Relaxed structures: Fm-3m Co2MnSi(110) on Pa-3 CuS2(100)

3 cells of Co2MnSi(110) on 2 of CuS2(100), with [001] along [010]; the film is strained by +3.4% and −2.5% in the plane and −0.4% along its normal. The learned potential PET-MAD placed the film on the substrate, for up to three pairs of terminations. DFT then relaxed up to 6 Å on each side of the interface, with the rest of the substrate held and the rest of the film rigid, and the same atoms of each slab alone.

The interface (36 Co, 16 Cu, 18 Mn, 32 S and 18 Si atoms), relaxed in r2SCAN+rVV10:
120
Lattice="5.7607 0 0 0 11.5214 0 0 0 35.84" pbc="T T F"
S 5.145 0.732 7.123
S 3.494 3.613 7.125
S 5.145 6.493 7.123
S 3.494 9.374 7.125
Cu 2.983 0.067 7.918
Cu 5.649 2.946 7.918
Cu 2.983 5.828 7.918
Cu 5.649 8.707 7.918
S 2.281 2.369 8.19
S 0.596 5.249 8.191
S 2.281 8.13 8.19
S 0.596 11.009 8.191
S 5.156 2.273 10.098
S 3.484 5.155 10.099
S 5.156 8.034 10.098
S 3.484 10.916 10.099
Cu 2.853 2.876 10.6
Cu 0.025 5.757 10.599
Cu 2.853 8.636 10.6
Cu 0.025 11.518 10.599
S 2.293 0.591 11.223
S 0.588 3.47 11.222
S 2.293 6.351 11.223
S 0.588 9.23 11.222
S 5.175 0.604 12.826
S 3.448 3.52 12.848
S 5.207 6.383 12.944
S 3.421 9.194 12.92
Cu 2.905 0.026 13.461
Cu 0.014 2.92 13.476
Cu 5.739 8.683 13.515
Cu 2.901 5.784 13.583
S 2.292 2.344 14.018
S 0.621 10.972 13.968
S 2.269 8.057 14.131
S 0.61 5.266 14.177
S 5.236 2.31 15.615
S 3.486 10.937 15.722
S 3.492 5.137 15.788
S 5.025 8.36 15.846
Cu 0.049 0.207 16.116
Cu 3.187 2.937 16.215
Cu 5.42 6.101 16.205
S 2.413 0.739 16.815
Cu 3.136 8.975 17.015
S 0.547 9.697 16.96
S 1.393 6.725 17.518
S 1.256 3.271 17.558
Mn 1.284 1.158 18.924
Mn 1.357 8.81 18.929
Co 5.597 10.711 18.919
Co 2.842 10.792 18.94
Mn 1.346 4.995 19.036
Co 2.89 3.091 19.085
Co 2.897 6.897 19.094
Co 5.578 6.878 19.101
Si 4.28 1.152 19.215
Co 5.571 3.089 19.176
Si 4.233 4.986 19.224
Si 4.187 8.824 19.201
Si 1.346 10.746 20.946
Co 2.743 1.148 21.004
Co 5.707 1.141 21.038
Co 2.739 8.825 21.019
Co 5.699 8.828 21.005
Mn 4.221 10.746 20.982
Si 1.347 3.073 21.078
Mn 4.209 3.06 21.098
Co 2.761 4.989 21.076
Co 5.684 4.986 21.085
Si 1.339 6.905 21.059
Mn 4.226 6.913 21.077
Mn 1.348 1.131 23.006
Si 4.218 1.133 23
Co 2.781 3.059 23.017
Co 5.66 3.056 23.013
Mn 1.341 4.989 23.029
Si 4.221 4.987 23.024
Co 2.785 6.913 23.007
Co 5.657 6.912 23.008
Mn 1.337 8.836 23.002
Si 4.224 8.837 22.996
Co 2.793 10.744 22.967
Co 5.653 10.746 22.969
Co 2.782 1.15 24.961
Co 5.662 1.15 24.961
Si 1.342 3.07 24.961
Mn 4.222 3.07 24.961
Co 2.782 4.99 24.961
Co 5.662 4.99 24.961
Si 1.342 6.91 24.961
Mn 4.222 6.91 24.961
Co 2.782 8.831 24.961
Co 5.662 8.831 24.961
Si 1.342 10.751 24.961
Mn 4.222 10.751 24.961
Mn 1.342 1.15 26.922
Si 4.222 1.15 26.922
Co 2.782 3.07 26.922
Co 5.662 3.07 26.922
Mn 1.342 4.99 26.922
Si 4.222 4.99 26.922
Co 2.782 6.91 26.922
Co 5.662 6.91 26.922
Mn 1.342 8.831 26.922
Si 4.222 8.831 26.922
Co 2.782 10.751 26.922
Co 5.662 10.751 26.922
Co 2.782 1.15 28.883
Co 5.662 1.15 28.883
Si 1.342 3.07 28.883
Mn 4.222 3.07 28.883
Co 2.782 4.99 28.883
Co 5.662 4.99 28.883
Si 1.342 6.91 28.883
Mn 4.222 6.91 28.883
Co 2.782 8.831 28.883
Co 5.662 8.831 28.883
Si 1.342 10.751 28.883
Mn 4.222 10.751 28.883

The strained slab of Fm-3m Co2MnSi(110) alone (36 Co, 18 Mn and 18 Si atoms), relaxed in r2SCAN+rVV10:
72
Lattice="5.7607 0 0 0 11.5214 0 0 0 23.04" pbc="T T F"
Mn 1.508 1.037 6.563
Co 3.048 2.957 6.629
Co 5.729 2.957 6.629
Mn 1.508 4.877 6.563
Co 3.048 6.797 6.629
Co 5.729 6.797 6.629
Mn 1.508 8.718 6.563
Co 3.048 10.638 6.629
Co 5.729 10.638 6.629
Si 4.389 1.037 6.738
Si 4.389 4.877 6.738
Si 4.389 8.718 6.738
Si 1.508 2.957 8.539
Si 1.508 6.797 8.539
Si 1.508 10.638 8.539
Co 0.091 1.037 8.598
Co 2.925 1.037 8.598
Mn 4.389 2.957 8.611
Co 0.091 4.877 8.598
Co 2.925 4.877 8.598
Mn 4.389 6.798 8.611
Co 0.091 8.718 8.598
Co 2.925 8.718 8.598
Mn 4.389 10.638 8.611
Si 4.389 1.037 10.548
Co 0.067 2.957 10.546
Co 2.95 2.957 10.546
Si 4.389 4.877 10.548
Co 0.067 6.797 10.546
Co 2.95 6.797 10.546
Si 4.389 8.718 10.548
Co 0.067 10.638 10.546
Co 2.95 10.638 10.546
Mn 1.508 1.037 10.555
Mn 1.508 4.877 10.555
Mn 1.508 8.718 10.555
Co 0.068 1.037 12.501
Co 2.948 1.037 12.501
Si 1.508 2.957 12.501
Mn 4.389 2.957 12.501
Co 0.068 4.877 12.501
Co 2.948 4.877 12.501
Si 1.508 6.797 12.501
Mn 4.389 6.797 12.501
Co 0.068 8.718 12.501
Co 2.948 8.718 12.501
Si 1.508 10.638 12.501
Mn 4.389 10.638 12.501
Mn 1.508 1.037 14.462
Si 4.389 1.037 14.462
Co 0.068 2.957 14.462
Co 2.948 2.957 14.462
Mn 1.508 4.877 14.462
Si 4.389 4.877 14.462
Co 0.068 6.797 14.462
Co 2.948 6.797 14.462
Mn 1.508 8.718 14.462
Si 4.389 8.718 14.462
Co 0.068 10.638 14.462
Co 2.948 10.638 14.462
Co 0.068 1.037 16.424
Co 2.948 1.037 16.424
Si 1.508 2.957 16.424
Mn 4.389 2.957 16.424
Co 0.068 4.877 16.424
Co 2.948 4.877 16.424
Si 1.508 6.797 16.424
Mn 4.389 6.797 16.424
Co 0.068 8.718 16.424
Co 2.948 8.718 16.424
Si 1.508 10.638 16.424
Mn 4.389 10.638 16.424
